Relaxed structures from a DFT study of Cr on Zr's site in ZrO2 (P21/c)

They can include metastable forms and reference structures, such as a clean host or a free molecule. Learned potentials proposed many of the starting structures, and made any amorphous part.

A periodic cell (1 Cr, 96 O and 47 Zr atoms, charge -2, net moment 4 μB), relaxed in HSE06:
144
Lattice="-4.2917 -10.4497 -5.2508 4.2917 -10.4497 5.2508 -11.1685 5.2249 5.2802" pbc="T T T"
Zr -3.384 -10.219 -3.734
O -4.955 -9.117 -2.727
O -4.505 -11.794 -2.489
O -4.5 -6.587 -2.498
O -2.622 -14.762 -1.834
O -7.78 -9.56 -1.812
O -2.615 -9.55 -1.834
O -2.648 -4.384 -1.816
Zr -6.061 -10.676 -1.517
Zr -6.056 -5.446 -1.523
Zr -3.821 -13.279 -1.097
Zr -8.971 -8.059 -1.083
Zr -3.81 -8.066 -1.09
O -2.101 -17.38 -0.786
O -7.258 -12.172 -0.788
O -2.117 -12.15 -0.784
O -2.097 -6.962 -0.786
O -12.398 -6.942 -0.777
O -7.25 -6.949 -0.789
O -0.188 -19.531 -0.064
O -5.38 -14.401 -0.122
O -0.239 -14.388 -0.129
O -10.535 -9.181 -0.103
O -5.384 -9.184 -0.109
O -0.216 -9.177 -0.125
O -10.516 -3.959 -0.106
O -5.398 -3.968 -0.107
O -0.232 -3.957 -0.124
O -4.936 -11.718 0.139
O -10.073 -6.496 0.147
O -4.922 -6.502 0.126
O -3.053 -13.952 0.797
O -8.205 -8.724 0.813
O -3.052 -8.743 0.803
O -13.315 -3.535 0.808
O -8.205 -3.495 0.822
O -3.07 -3.531 0.828
Zr -1.32 -18.065 1.102
Zr -6.512 -12.85 1.111
Zr -1.33 -12.833 1.102
Zr -11.66 -7.609 1.119
Zr -6.491 -7.617 1.109
Zr -1.322 -7.633 1.11
Zr -11.644 -2.393 1.122
Zr -6.489 -2.386 1.117
Zr -1.354 -2.397 1.082
Zr -4.241 -15.449 1.533
Zr 0.917 -15.447 1.52
Zr -4.25 -10.233 1.543
Zr -9.4 -5.002 1.546
Zr -4.25 -5.017 1.538
Zr 0.916 -4.987 1.516
Zr -4.249 0.228 1.538
Zr 1 -10.253 1.572
Zr -9.408 -10.223 1.553
O -2.531 -16.552 1.838
O -2.546 -11.353 1.846
O -7.687 -11.34 1.845
O -7.677 -6.105 1.828
O -2.532 -6.135 1.841
O -7.689 -0.882 1.844
O -2.544 -0.893 1.84
O -12.839 -6.12 1.867
O -5.797 -14.323 2.514
O -0.663 -14.342 2.494
O -10.962 -9.08 2.527
O -5.814 -9.105 2.515
O -0.685 -9.107 2.514
O -10.96 -3.881 2.526
O -5.808 -3.883 2.516
O -0.661 -3.888 2.503
O -5.813 1.352 2.52
O -5.355 -6.578 2.744
O -5.336 -17.019 2.77
O -5.363 -11.79 2.772
O -0.218 -11.808 2.754
O -10.504 -11.727 2.792
O -10.505 -6.553 2.776
O -0.197 -6.572 2.752
O -10.506 -1.348 2.779
O -5.367 -1.342 2.768
O -8.602 -14.779 3.448
O -3.479 -14.778 3.438
O -8.633 -9.555 3.435
O -3.487 -9.563 3.435
O -8.639 -4.339 3.448
O -3.485 -4.347 3.435
O -8.647 0.914 3.435
O 1.621 -9.574 3.458
Zr -6.919 -15.897 3.737
Zr -1.757 -10.664 3.728
Zr -6.918 -5.453 3.741
Zr -1.764 -5.454 3.73
Zr -6.941 -0.213 3.742
Zr -12.077 -10.659 3.763
Zr -6.927 -10.673 3.752
Zr -12.066 -5.442 3.765
Zr -12.075 -0.225 3.757
Zr 0.488 -8.079 4.149
Zr -9.875 2.451 4.138
Zr -9.839 -13.3 4.156
Zr -4.671 -13.278 4.169
Zr 0.487 -13.291 4.162
Cr 3.178 -10.604 4.188
Zr -9.82 -8.05 4.182
Zr -4.683 -8.059 4.169
Zr -4.68 -2.85 4.176
Zr -9.826 -2.836 4.185
O -8.094 -6.975 4.431
O 2.164 -12.284 4.464
O -8.114 -12.163 4.481
O -2.961 -12.166 4.473
O -2.957 -6.955 4.459
O -8.116 -1.711 4.467
O -6.226 -9.194 5.145
O -1.088 -9.183 5.145
O -6.253 -3.956 5.13
O -5.783 -6.481 5.339
O -10.937 -11.687 5.407
O -5.783 -11.722 5.4
O -0.638 -11.717 5.39
O -10.95 -6.498 5.398
O -0.641 -6.48 5.388
O -10.939 -1.266 5.406
O -5.783 -1.265 5.399
O -10.936 3.961 5.421
O -3.908 -3.511 6.049
O -9.064 -8.755 6.061
O -3.912 -8.722 6.061
O 1.239 -8.72 6.071
O -9.06 -3.476 6.084
O -9.069 1.73 6.07
Zr -7.344 -7.573 6.403
Zr -2.203 -7.6 6.365
Zr -7.334 -2.383 6.391
Zr -5.117 -10.213 6.804
Zr -5.157 -5.024 6.835
O -8.562 -6.157 6.992
O -8.551 -11.364 7.115
O -3.35 -6.087 7.083
O -8.542 -0.877 7.113
O -6.554 -3.758 7.727
O -6.713 -9.137 7.784
O -6.05 -6.655 7.901

A periodic cell (1 Cr, 96 O and 47 Zr atoms, net moment 2 μB), relaxed in HSE06:
144
Lattice="-4.2917 -10.4497 -5.2508 4.2917 -10.4497 5.2508 -11.1685 5.2249 5.2802" pbc="T T T"
Zr -3.382 -10.223 -3.714
O -4.943 -9.095 -2.739
O -4.503 -11.79 -2.467
O -4.48 -6.547 -2.496
O -2.622 -4.313 -1.856
O -2.607 -14.781 -1.831
O -7.76 -9.533 -1.84
O -2.61 -9.544 -1.828
Zr -6.063 -10.674 -1.502
Zr -6.064 -5.441 -1.511
Zr -3.817 -13.29 -1.087
Zr -8.969 -8.058 -1.091
Zr -3.804 -8.049 -1.085
O -2.099 -17.411 -0.798
O -7.268 -12.155 -0.765
O -2.095 -12.17 -0.783
O -12.39 -6.935 -0.757
O -7.261 -6.926 -0.766
O -2.099 -6.917 -0.784
O -0.209 -19.651 -0.124
O -5.374 -14.416 -0.113
O -0.175 -14.414 -0.111
O -10.528 -9.182 -0.116
O -5.373 -9.18 -0.109
O -0.211 -9.193 -0.125
O -5.38 -3.956 -0.114
O -0.23 -3.955 -0.113
O -10.532 -3.942 -0.106
O -4.931 -11.727 0.149
O -10.067 -6.488 0.144
O -4.931 -6.498 0.15
O -3.034 -13.976 0.792
O -8.195 -8.747 0.792
O -3.036 -8.742 0.79
O -13.349 -3.51 0.818
O -8.197 -3.519 0.798
O -3.047 -3.524 0.787
Zr -1.34 -18.072 1.104
Zr -6.513 -12.851 1.122
Zr -1.343 -12.84 1.113
Zr -11.654 -7.614 1.106
Zr -6.501 -7.613 1.122
Zr -1.336 -7.604 1.099
Zr -11.641 -2.379 1.121
Zr -6.511 -2.369 1.125
Zr -1.346 -2.397 1.125
Zr -4.247 -15.461 1.532
Zr 0.916 -15.469 1.54
Zr -9.4 -10.233 1.532
Zr -4.252 -10.223 1.54
Zr 0.921 -10.241 1.494
Zr -9.397 -4.997 1.54
Zr -4.251 -4.995 1.544
Zr 0.915 -4.997 1.522
Zr -4.245 0.218 1.534
O -2.538 -16.593 1.846
O -2.537 -11.353 1.846
O -7.701 -11.354 1.858
O -12.845 -6.122 1.869
O -7.707 -6.146 1.884
O -2.544 -6.134 1.854
O -7.717 -0.893 1.856
O -2.545 -0.912 1.862
O -5.797 -14.332 2.513
O -0.655 -14.33 2.5
O -10.979 -9.116 2.515
O -5.815 -9.1 2.518
O -0.624 -9.126 2.478
O -10.958 -3.872 2.524
O -5.819 -3.881 2.525
O -0.648 -3.887 2.513
O -5.806 1.345 2.5
O -0.189 -11.794 2.746
O -5.355 -17.014 2.758
O -10.511 -11.789 2.777
O -5.367 -11.786 2.773
O -10.519 -6.571 2.769
O -5.372 -6.553 2.806
O -0.209 -6.585 2.755
O -10.524 -1.318 2.775
O -5.367 -1.339 2.765
O 1.717 -9.602 3.342
O -3.472 -14.769 3.418
O -8.593 -14.73 3.42
O -8.643 -9.537 3.415
O -3.481 -9.537 3.423
O -8.63 -4.319 3.427
O -3.466 -4.311 3.414
O -8.636 0.923 3.425
Zr -6.922 -15.893 3.741
Zr -1.777 -10.67 3.73
Zr -1.773 -5.463 3.739
Zr -12.063 -0.176 3.745
Zr -6.946 -0.221 3.724
Zr -12.077 -10.688 3.752
Zr -6.932 -10.664 3.753
Zr -12.081 -5.449 3.751
Zr -6.93 -5.439 3.765
Zr -9.869 -8.074 4.132
Zr 0.502 -8.098 4.126
Zr -9.818 -13.29 4.171
Zr -4.678 -13.277 4.163
Zr 0.478 -13.279 4.16
Zr -4.717 -8.065 4.194
Zr -9.832 -2.826 4.167
Zr -4.673 -2.844 4.178
Zr -9.847 2.418 4.154
O -2.968 -12.157 4.474
O 2.19 -12.162 4.466
O -8.134 -12.142 4.497
O -8.184 -6.921 4.506
O -3.01 -6.909 4.496
O -8.129 -1.713 4.489
O -6.305 -9.16 5.14
O -1.078 -9.18 5.111
O -6.23 -3.989 5.151
O -10.952 -11.727 5.413
O -5.798 -11.698 5.397
O -0.64 -11.718 5.384
O -10.931 -6.513 5.406
O -0.635 -6.512 5.376
O -10.931 -1.272 5.406
O -5.798 -1.283 5.396
O -5.94 -6.586 5.474
O -10.962 3.939 5.466
O 1.266 -8.774 6.007
O -8.95 -8.732 6.02
O -3.911 -8.748 6.037
O -9.034 -3.562 6.04
Cr -7.561 -7.592 6.145
O -3.913 -3.531 6.053
O -9.059 1.707 6.063
Zr -2.205 -7.612 6.356
Zr -7.347 -2.395 6.378
Zr -5.175 -10.154 6.804
Zr -5.145 -5.056 6.827
O -8.407 -6.291 7.024
O -8.554 -11.337 7.11
O -3.401 -6.135 7.112
O -8.557 -0.923 7.122
O -6.684 -9.013 7.777
O -6.677 -3.871 7.776
O -6.077 -6.412 8.207
Zr -7.721 -5.486 9.031

A periodic cell (1 Cr, 96 O and 47 Zr atoms, charge +1, net moment 1 μB), relaxed in HSE06:
144
Lattice="-4.2917 -10.4497 -5.2508 4.2917 -10.4497 5.2508 -11.1685 5.2249 5.2802" pbc="T T T"
Zr -3.391 -10.297 -3.765
O -4.937 -9.117 -2.808
O -4.493 -6.559 -2.495
O -4.513 -11.794 -2.403
O -2.617 -9.557 -1.851
O -7.754 -9.538 -1.857
O -2.586 -4.228 -1.872
O -2.597 -14.777 -1.835
Zr -6.066 -10.672 -1.5
Zr -6.078 -5.483 -1.515
Zr -3.794 -13.298 -1.058
Zr -8.969 -8.068 -1.087
Zr -3.799 -8.074 -1.122
O -2.121 -17.385 -0.782
O -2.092 -12.17 -0.771
O -7.264 -12.144 -0.761
O -7.263 -6.946 -0.768
O -2.12 -6.904 -0.786
O -12.428 -6.92 -0.746
O -5.367 -14.426 -0.101
O -0.199 -14.424 -0.117
O -10.52 -9.179 -0.11
O -5.359 -9.178 -0.134
O -0.244 -9.164 -0.141
O -10.539 -3.961 -0.109
O -5.372 -3.955 -0.143
O -0.249 -3.972 -0.113
O -10.077 -6.505 0.138
O -4.931 -6.483 0.14
O -4.929 -11.729 0.177
O -3.004 -3.449 0.682
O -3.026 -13.977 0.811
O -8.181 -8.76 0.793
O -3.032 -8.736 0.784
O -13.425 -3.535 0.783
O -8.193 -3.518 0.794
Zr -1.359 -18.079 1.097
Zr -6.499 -12.843 1.127
Zr -1.332 -12.835 1.099
Zr -11.637 -7.63 1.122
Zr -6.485 -7.613 1.121
Zr -1.345 -7.595 1.093
Zr -11.691 -2.399 1.097
Zr -6.508 -2.375 1.12
Zr -1.249 -2.421 1.213
Zr -4.252 -15.461 1.545
Zr 0.908 -15.457 1.515
Zr -9.393 -10.234 1.545
Zr -4.239 -10.225 1.537
Zr 0.868 -10.182 1.458
Zr -9.405 -5.005 1.537
Zr -4.22 -4.973 1.513
Zr 0.94 -5.017 1.521
Zr -4.231 0.207 1.534
O -2.502 -11.339 1.847
O -2.532 -6.1 1.833
O -7.701 -0.898 1.845
O -2.517 -0.925 1.826
O -2.548 -16.621 1.854
O -7.695 -11.366 1.873
O -12.82 -6.138 1.879
O -7.694 -6.139 1.86
O -5.806 -14.337 2.516
O -0.668 -14.334 2.513
O -10.954 -9.117 2.528
O -5.795 -9.104 2.516
O -0.594 -9.098 2.514
O -10.973 -3.878 2.509
O -5.79 -3.874 2.483
O -0.628 -3.881 2.532
O -5.804 1.342 2.507
O -5.364 -17.016 2.758
O -10.513 -11.798 2.767
O -5.356 -11.792 2.784
O -0.144 -11.784 2.761
O -10.495 -6.57 2.776
O -0.22 -6.56 2.759
O -5.348 -6.548 2.775
O -10.538 -1.321 2.768
O -5.364 -1.332 2.753
O 1.815 -9.501 3.334
O -8.613 -14.757 3.396
O -3.477 -14.785 3.421
O -8.619 -9.536 3.44
O -3.455 -9.535 3.416
O -8.627 -4.31 3.409
O -3.438 -4.27 3.366
O -8.635 0.923 3.42
Zr -6.929 -15.909 3.741
Zr -12.06 -10.685 3.749
Zr -1.768 -10.669 3.739
Zr -12.079 -5.446 3.735
Zr -6.927 -5.441 3.736
Zr -1.777 -5.449 3.741
Zr -6.94 -0.2 3.738
Zr -6.938 -10.698 3.761
Zr -12.076 -0.209 3.757
Zr -9.887 -13.363 4.133
Zr 0.383 -13.327 4.127
Zr -9.831 -2.819 4.145
Zr -4.68 -13.29 4.167
Zr -9.812 -8.055 4.173
Zr -4.68 -8.062 4.165
Zr 0.47 -8.026 4.172
Zr -4.676 -2.825 4.153
Zr -9.862 2.436 4.216
O 2.457 -11.792 4.355
O -8.153 -12.18 4.482
O -2.954 -12.163 4.469
O -8.129 -6.9 4.525
O -2.978 -6.916 4.479
O -8.131 -1.697 4.464
O -11.424 -14.669 4.953
O -1.082 -9.19 5.127
O -6.233 -3.956 5.106
O -6.256 -9.171 5.16
O -10.966 -11.777 5.401
O -5.813 -11.727 5.402
O -0.606 -11.736 5.367
O -10.934 -6.48 5.403
O -5.79 -6.51 5.436
O -0.624 -6.523 5.38
O -10.944 -1.273 5.4
O -5.79 -1.268 5.386
O -10.793 3.716 5.657
O -3.902 -8.755 6.032
O 1.254 -8.771 5.997
O -9.074 -3.508 6.019
O -3.901 -3.539 6.024
O -9.007 1.638 6.041
O -9.064 -8.694 6.087
Zr -7.337 -7.614 6.394
Zr -2.214 -7.624 6.37
Zr -7.351 -2.387 6.351
Zr -5.115 -10.218 6.805
Zr -5.126 -4.993 6.799
O -8.573 -11.342 7.113
O -3.433 -6.167 7.128
O -8.507 -5.994 7.131
O -8.561 -0.934 7.13
O -6.686 -3.865 7.705
O -6.663 -9.06 7.787
O -6.363 -6.457 8.141
Cr -7.986 -5.404 8.79

A periodic cell (1 Cr, 96 O and 47 Zr atoms, charge +2), relaxed in HSE06:
144
Lattice="-4.2917 -10.4497 -5.2508 4.2917 -10.4497 5.2508 -11.1685 5.2249 5.2802" pbc="T T T"
Zr -3.366 -10.21 -3.68
O -4.947 -9.085 -2.728
O -4.508 -11.786 -2.457
O -4.471 -6.532 -2.495
O -2.598 -14.779 -1.852
O -7.775 -9.536 -1.855
O -2.586 -4.267 -1.911
O -2.607 -9.535 -1.813
Zr -6.079 -10.688 -1.507
Zr -6.083 -5.438 -1.496
Zr -3.802 -13.288 -1.105
Zr -8.977 -8.059 -1.099
Zr -3.856 -8.076 -1.074
O -2.102 -17.411 -0.798
O -7.281 -12.157 -0.77
O -2.064 -12.175 -0.786
O -7.264 -6.939 -0.775
O -2.147 -6.914 -0.763
O -12.369 -6.899 -0.722
O -0.198 -19.63 -0.09
O -5.357 -14.413 -0.137
O -0.114 -14.416 -0.098
O -10.563 -9.182 -0.13
O -5.39 -9.195 -0.122
O -0.239 -9.177 -0.112
O -10.527 -3.949 -0.103
O -5.379 -3.95 -0.105
O -4.928 -11.738 0.137
O -10.051 -6.487 0.144
O -4.944 -6.505 0.154
O -3.021 -3.557 0.743
O -3.012 -13.981 0.777
O -8.219 -8.747 0.787
O -3.051 -8.749 0.781
O -13.343 -3.495 0.825
O -8.185 -3.518 0.804
Zr -1.358 -18.075 1.108
Zr -6.506 -12.862 1.102
Zr -1.332 -12.84 1.108
Zr -11.621 -7.597 1.125
Zr -6.517 -7.622 1.12
Zr -1.364 -7.605 1.128
Zr -11.636 -2.372 1.118
Zr -6.489 -2.393 1.114
Zr -1.357 -2.391 1.118
Zr -4.232 -15.459 1.519
Zr -9.403 -10.249 1.518
Zr -4.251 -10.242 1.519
Zr 0.829 -10.186 1.494
Zr -9.384 -4.989 1.537
Zr -4.255 -4.997 1.544
Zr 0.927 -4.993 1.492
Zr -4.261 0.218 1.534
Zr 0.855 -15.518 1.565
O -2.53 -16.59 1.849
O -7.706 -11.368 1.829
O -2.517 -11.358 1.84
O -7.715 -0.868 1.816
O -12.827 -6.106 1.883
O -7.703 -6.141 1.882
O -2.56 -6.141 1.858
O -2.561 -0.931 1.856
O -5.791 -14.341 2.501
O -0.657 -14.325 2.512
O -10.977 -9.107 2.513
O -5.801 -9.107 2.47
O -0.649 -9.115 2.485
O -5.823 -3.887 2.531
O -0.628 -3.891 2.457
O -10.941 -3.835 2.536
O -5.835 1.347 2.501
O -5.353 -17.01 2.749
O -0.169 -11.778 2.736
O -10.515 -11.778 2.773
O -5.36 -11.8 2.754
O -10.502 -6.563 2.767
O -0.215 -6.584 2.755
O -5.372 -6.55 2.827
O -5.41 -1.332 2.767
O -10.558 -1.231 2.771
O 1.719 -9.6 3.303
O -3.473 -14.775 3.418
O -8.566 -14.687 3.407
O -8.645 -9.556 3.408
O -3.463 -9.539 3.398
O -8.638 -4.343 3.448
O -3.454 -4.285 3.387
O -8.784 0.947 3.355
Zr -6.892 -15.867 3.732
Zr -12.082 -10.69 3.748
Zr -6.922 -10.689 3.711
Zr -1.78 -10.684 3.737
Zr -1.772 -5.455 3.732
Zr -6.974 -0.198 3.716
Zr -12.078 -5.441 3.755
Zr -6.928 -5.44 3.761
Zr -12.152 -0.268 3.8
Zr -9.864 -8.076 4.081
Zr -4.691 -8.094 4.15
Zr 0.497 -8.086 4.134
Zr -9.802 -13.264 4.176
Zr -4.676 -13.281 4.158
Zr 0.489 -13.268 4.156
Zr -9.835 -2.817 4.168
Zr -4.68 -2.847 4.177
Zr -9.784 2.52 4.211
O 2.203 -12.136 4.448
O -2.966 -12.161 4.473
O -8.132 -12.129 4.506
O -8.081 -7.048 4.466
O -3.014 -6.883 4.502
O -8.157 -1.69 4.471
O -6.176 -9.285 5.036
O -11.36 1.277 5.021
O -1.075 -9.184 5.112
O -6.227 -4.012 5.162
O -5.773 -11.769 5.391
O -10.964 -11.736 5.414
O -0.632 -11.73 5.382
O -10.878 -6.501 5.405
O -0.624 -6.513 5.371
O -10.966 -1.29 5.418
O -5.826 -1.285 5.384
O -6.027 -6.633 5.546
O -10.964 3.955 5.516
O -3.881 -8.751 6.006
O 1.274 -8.792 5.993
O -8.882 -8.672 5.99
O -9.035 -3.589 6.02
O -3.907 -3.545 6.037
O -9.057 1.743 6.065
Cr -7.58 -7.607 6.214
Zr -2.201 -7.595 6.35
Zr -7.354 -2.397 6.376
Zr -5.086 -10.208 6.703
Zr -5.134 -5.032 6.859
O -8.314 -6.394 7.003
O -8.553 -11.291 7.102
O -3.426 -6.152 7.135
O -8.564 -0.926 7.113
O -6.755 -8.531 7.334
O -6.692 -3.848 7.794
O -6.057 -6.297 8.324
Zr -7.707 -5.405 9.124

A periodic cell (1 Cr, 96 O and 47 Zr atoms, charge +1, net moment 1 μB), relaxed in HSE06:
144
Lattice="-4.2917 -10.4497 -5.2508 4.2917 -10.4497 5.2508 -11.1685 5.2249 5.2802" pbc="T T T"
Zr -3.365 -10.21 -3.695
O -4.937 -9.083 -2.737
O -4.499 -11.781 -2.463
O -4.483 -6.535 -2.496
O -2.601 -14.774 -1.851
O -7.761 -9.524 -1.858
O -2.611 -4.285 -1.885
O -2.597 -9.53 -1.824
Zr -6.066 -10.673 -1.509
Zr -6.071 -5.431 -1.505
Zr -3.806 -13.284 -1.101
Zr -8.973 -8.056 -1.101
Zr -3.823 -8.049 -1.087
O -2.101 -17.409 -0.801
O -2.071 -12.167 -0.786
O -7.273 -12.146 -0.772
O -12.389 -6.921 -0.757
O -7.266 -6.919 -0.769
O -2.12 -6.886 -0.779
O -0.216 -3.941 -0.191
O -0.2 -19.628 -0.103
O -5.363 -14.408 -0.13
O -0.165 -14.41 -0.118
O -10.543 -9.181 -0.131
O -5.375 -9.178 -0.123
O -0.24 -9.174 -0.119
O -10.53 -3.941 -0.107
O -5.378 -3.945 -0.113
O -4.927 -11.724 0.139
O -10.066 -6.486 0.142
O -4.937 -6.493 0.148
O -3.024 -13.97 0.782
O -8.2 -8.75 0.776
O -3.043 -8.728 0.781
O -13.337 -3.506 0.811
O -8.195 -3.521 0.807
O -3.036 -3.523 0.761
Zr -1.346 -18.061 1.109
Zr -6.507 -12.851 1.108
Zr -1.338 -12.838 1.108
Zr -11.649 -7.612 1.1
Zr -6.506 -7.615 1.113
Zr -1.359 -7.573 1.099
Zr -11.633 -2.373 1.117
Zr -6.512 -2.368 1.125
Zr -1.346 -2.387 1.115
Zr -4.242 -15.453 1.526
Zr 0.898 -15.482 1.541
Zr -9.403 -10.241 1.512
Zr -4.248 -10.222 1.524
Zr 0.812 -10.18 1.497
Zr -9.387 -5.003 1.541
Zr -4.257 -4.982 1.536
Zr 0.922 -4.985 1.494
Zr -4.25 0.221 1.53
O -2.538 -16.586 1.846
O -7.703 -11.362 1.841
O -2.522 -11.345 1.84
O -2.553 -6.117 1.85
O -7.723 -0.878 1.841
O -7.706 -6.156 1.897
O -12.831 -6.114 1.875
O -2.546 -0.914 1.853
O -5.795 -14.331 2.504
O -0.655 -14.317 2.499
O -10.983 -9.119 2.505
O -5.805 -9.098 2.489
O -0.651 -9.101 2.478
O -10.94 -3.859 2.53
O -5.83 -3.885 2.531
O -0.637 -3.88 2.479
O -5.817 1.349 2.495
O -0.178 -11.77 2.74
O -0.214 -6.576 2.749
O -5.353 -17.007 2.751
O -10.514 -11.785 2.767
O -5.362 -11.788 2.759
O -10.506 -6.578 2.771
O -5.363 -6.544 2.807
O -10.537 -1.281 2.766
O -5.383 -1.333 2.761
O 1.718 -9.61 3.301
O -3.472 -14.762 3.414
O -8.576 -14.697 3.407
O -8.646 -9.548 3.388
O -3.476 -9.535 3.41
O -3.461 -4.289 3.395
O -8.702 0.924 3.4
O -8.637 -4.362 3.455
Zr -6.914 -15.88 3.735
Zr -12.083 -10.689 3.74
Zr -6.924 -10.668 3.723
Zr -1.792 -10.674 3.741
Zr -12.071 -5.447 3.746
Zr -1.77 -5.449 3.731
Zr -12.099 -0.201 3.743
Zr -6.968 -0.211 3.71
Zr -6.91 -5.441 3.765
Zr -9.872 -8.1 4.106
Zr 0.5 -8.082 4.131
Zr -9.838 2.464 4.131
Zr -9.799 -13.268 4.167
Zr -4.683 -13.276 4.16
Zr 0.486 -13.264 4.156
Zr -4.701 -8.06 4.173
Zr -9.832 -2.825 4.163
Zr -4.675 -2.837 4.176
O 2.203 -12.135 4.443
O -2.974 -12.156 4.475
O -8.134 -12.124 4.5
O -8.078 -7.065 4.5
O -3.001 -6.892 4.49
O -8.143 -1.717 4.477
O -6.262 -9.189 5.081
O -1.072 -9.177 5.107
O -6.23 -3.996 5.156
O -10.959 -11.725 5.408
O -5.792 -11.71 5.385
O -0.642 -11.718 5.381
O -10.883 -6.499 5.412
O -0.623 -6.509 5.369
O -10.941 -1.274 5.4
O -5.817 -1.286 5.386
O -5.93 -6.601 5.507
O -10.96 3.96 5.491
O -8.926 -8.783 5.984
O 1.277 -8.782 5.99
O -3.892 -8.749 6.015
O -9.034 -3.605 6.027
O -3.908 -3.533 6.038
O -9.064 1.724 6.045
Cr -7.557 -7.658 6.158
Zr -2.201 -7.601 6.349
Zr -7.354 -2.4 6.374
Zr -5.165 -10.144 6.753
Zr -5.136 -5.044 6.832
O -8.278 -6.493 7.004
O -8.57 -11.346 7.116
O -3.408 -6.139 7.117
O -8.567 -0.93 7.111
O -6.704 -8.842 7.576
O -6.694 -3.862 7.784
O -6.069 -6.325 8.273
Zr -7.695 -5.414 9.108

The perfect supercell (48 O and 24 Zr atoms), relaxed in HSE06:
72
Lattice="-6.0151 5.2249 5.2704 -6.0151 -5.2249 5.2704 3.43 0 10.5114" pbc="T T T"
O -3.481 0.897 3.427
Zr -1.77 -0.222 3.735
Zr -4.676 -2.835 4.166
Zr -4.676 2.39 4.166
O -2.965 -1.716 4.473
O -1.089 1.27 5.134
O -5.788 -1.27 5.397
O -0.635 -1.27 5.388
O -5.788 3.955 5.397
O -3.912 -3.509 6.058
O -3.912 1.716 6.058
Zr -2.201 -2.39 6.365
Zr -2.201 2.835 6.365
Zr -5.107 0.222 6.796
Zr 0.046 0.222 6.786
O -3.396 -0.897 7.104
O -6.673 -3.883 7.773
O -6.673 1.342 7.773
O -1.52 1.342 7.763
O -6.219 -1.342 8.028
O -1.065 -1.342 8.018
O -6.219 3.883 8.028
O -4.342 -4.328 8.688
O -9.496 0.897 8.698
O -4.342 0.897 8.688
O 0.811 0.897 8.678
Zr -7.785 -0.222 9.005
Zr -2.632 -0.222 8.995
Zr 2.522 -0.222 8.986
Zr -5.538 -2.835 9.427
Zr -5.538 2.39 9.427
O -8.98 -1.716 9.743
O -3.826 -1.716 9.734
O -3.826 3.509 9.734
O -7.104 1.27 10.404
O -1.951 1.27 10.394
O -1.496 -1.27 10.648
O -6.65 -1.27 10.658
O -4.774 -3.509 11.319
O -4.774 1.716 11.319
O 0.379 1.716 11.309
Zr -3.062 -2.39 11.626
Zr -3.062 2.835 11.626
Zr -0.815 0.222 12.047
Zr -11.122 0.222 12.067
Zr -5.969 0.222 12.057
O -9.411 -0.897 12.374
O -4.258 -0.897 12.364
O 0.895 -0.897 12.355
O -4.258 4.328 12.364
O -2.381 -3.883 13.024
O -7.535 1.342 13.034
O -2.381 1.342 13.024
O -7.081 -1.342 13.289
O -1.927 -1.342 13.279
O -1.927 3.883 13.279
O -5.204 0.897 13.948
Zr -8.647 -0.222 14.266
Zr -3.493 -0.222 14.256
Zr -6.399 -2.835 14.687
Zr -6.399 2.39 14.687
O -4.688 -1.716 14.994
O -4.688 3.509 14.994
O -2.812 -3.955 15.655
O -7.966 1.27 15.665
O -2.812 1.27 15.655
O -7.511 -1.27 15.919
O -5.636 1.716 16.579
Zr -3.924 -2.39 16.886
Zr -3.924 2.835 16.886
Zr -6.83 0.222 17.317
O -5.12 -0.897 17.625
